Relaxed structures: Fm-3m NaBr(100) on I-42m Cu2HgSiTe4(001)

2 cells of NaBr(100) on 1 of Cu2HgSiTe4(001), with [010] along [100]; the film is strained by +3.9% and +3.9% in the plane and −1.4% along its normal. The learned potential PET-MAD placed the film on the substrate, for up to three pairs of terminations. DFT then relaxed up to 6 Å on each side of the interface, with the rest of the substrate held and the rest of the film rigid, and the same atoms of each slab alone.

The interface (14 Br, 8 Cu, 4 Hg, 14 Na, 4 Si and 16 Te atoms), relaxed in r2SCAN+rVV10:
60
Lattice="6.1213 0 0 0 6.1213 0 0 0 56" pbc="T T F"
Cu 3.059 0.046 7.25
Te 4.968 1.529 7.278
Te 1.196 4.625 7.279
Hg 3.053 3.045 8.776
Si 6.12 6.12 8.941
Te 1.426 1.411 10.502
Te 4.687 4.707 10.494
Cu 3.061 0 11.847
Cu 0 3.061 11.847
Te 4.463 1.659 13.198
Te 1.659 4.463 13.198
Hg 0 0 14.796
Si 3.061 3.061 14.796
Te 1.659 1.659 16.393
Te 4.463 4.463 16.393
Cu 3.061 0 17.744
Cu 0 3.061 17.744
Te 4.719 1.402 19.094
Te 1.402 4.719 19.094
Si 0 0 20.692
Hg 3.061 3.061 20.692
Te 1.402 1.402 22.29
Te 4.719 4.719 22.29
Cu 3.061 0 23.64
Cu 0 3.061 23.64
Te 4.465 1.664 24.98
Te 1.645 4.467 24.985
Hg 6.097 0.001 26.589
Si 3.043 3.058 26.575
Te 1.844 1.485 28.166
Te 4.392 4.507 28.154
Cu 5.933 2.696 28.87
Br 5.02 1.78 31.145
Na 1.963 1.828 31.312
Br 1.79 4.861 31.302
Na 4.872 4.873 31.306
Br 1.918 1.806 34.191
Na 4.985 1.81 34.153
Na 1.866 4.868 34.157
Br 4.926 4.867 34.187
Na 1.895 1.806 37.085
Br 4.955 1.806 37.085
Br 1.895 4.867 37.085
Na 4.955 4.867 37.085
Br 1.895 1.806 39.989
Na 4.955 1.806 39.989
Na 1.895 4.867 39.989
Br 4.955 4.867 39.989
Na 1.895 1.806 42.893
Br 4.955 1.806 42.893
Br 1.895 4.867 42.893
Na 4.955 4.867 42.893
Br 1.894 1.804 45.787
Na 4.969 1.813 45.824
Na 1.908 4.873 45.824
Br 4.954 4.865 45.787
Na 1.9 1.807 48.648
Na 4.96 4.868 48.648
Br 4.958 1.804 48.764
Br 1.898 4.864 48.764

The strained slab of Fm-3m NaBr(100) alone (14 Br and 14 Na atoms), relaxed in r2SCAN+rVV10:
28
Lattice="6.1213 0 0 0 6.1213 0 0 0 30.72" pbc="T T F"
Br 4.964 1.803 6.584
Br 1.904 4.864 6.584
Na 1.904 1.804 6.7
Na 4.965 4.865 6.7
Na 4.963 1.804 9.528
Na 1.902 4.864 9.528
Br 1.901 1.804 9.563
Br 4.962 4.865 9.563
Na 1.899 1.804 12.456
Br 4.96 1.804 12.456
Br 1.899 4.865 12.456
Na 4.96 4.865 12.456
Br 1.899 1.804 15.361
Na 4.96 1.804 15.361
Na 1.899 4.865 15.361
Br 4.96 4.865 15.361
Na 1.899 1.804 18.265
Br 4.96 1.804 18.265
Br 1.899 4.865 18.265
Na 4.96 4.865 18.265
Br 1.898 1.802 21.159
Na 4.973 1.811 21.196
Na 1.913 4.871 21.196
Br 4.959 4.863 21.159
Na 1.904 1.805 24.02
Na 4.965 4.865 24.02
Br 4.963 1.801 24.136
Br 1.902 4.862 24.136
